Relaxed point defects in Pd8Ca2As (P4/mmm)

Each is one defect in a periodic cell, named by the atoms that it adds and removes. Nearby atoms may have rearranged, and its site needn't be the most stable one. Unless it was free, the lattice is the bulk crystal's, which may come from another functional.

One interstitial C atom (As2CCa4Pd16), relaxed in r2SCAN with the lattice free:
23
Lattice="-4.0705 -4.0705 0 -8.141 0 0 20.3524 0 -11.3848" pbc="T T T"
Pd 6.134 -4.044 -9.955
Pd 10.201 -4.044 -9.955
Pd 8.168 -2.011 -9.955
Pd 12.238 -2.007 -9.955
Ca 6.133 -2.009 -7.863
Ca 10.203 -2.009 -7.863
Pd 4.097 -4.044 -7.807
Pd 8.168 -4.044 -7.842
C 0.027 -4.044 -5.723
Pd 2.097 -4.044 -5.723
Pd 6.098 -4.044 -5.723
Pd 4.097 -2.043 -5.723
Pd 8.168 -1.974 -5.723
Pd -4.044 -4.044 -3.638
Pd 0.027 -4.044 -3.603
Ca -2.008 -2.009 -3.583
Ca 2.062 -2.009 -3.583
Pd -6.081 -4.044 -1.49
Pd -2.007 -4.044 -1.49
Pd -4.044 -2.007 -1.49
Pd 0.027 -2.011 -1.49
As -8.114 -4.044 -0.021
As -4.044 -4.044 -0.039
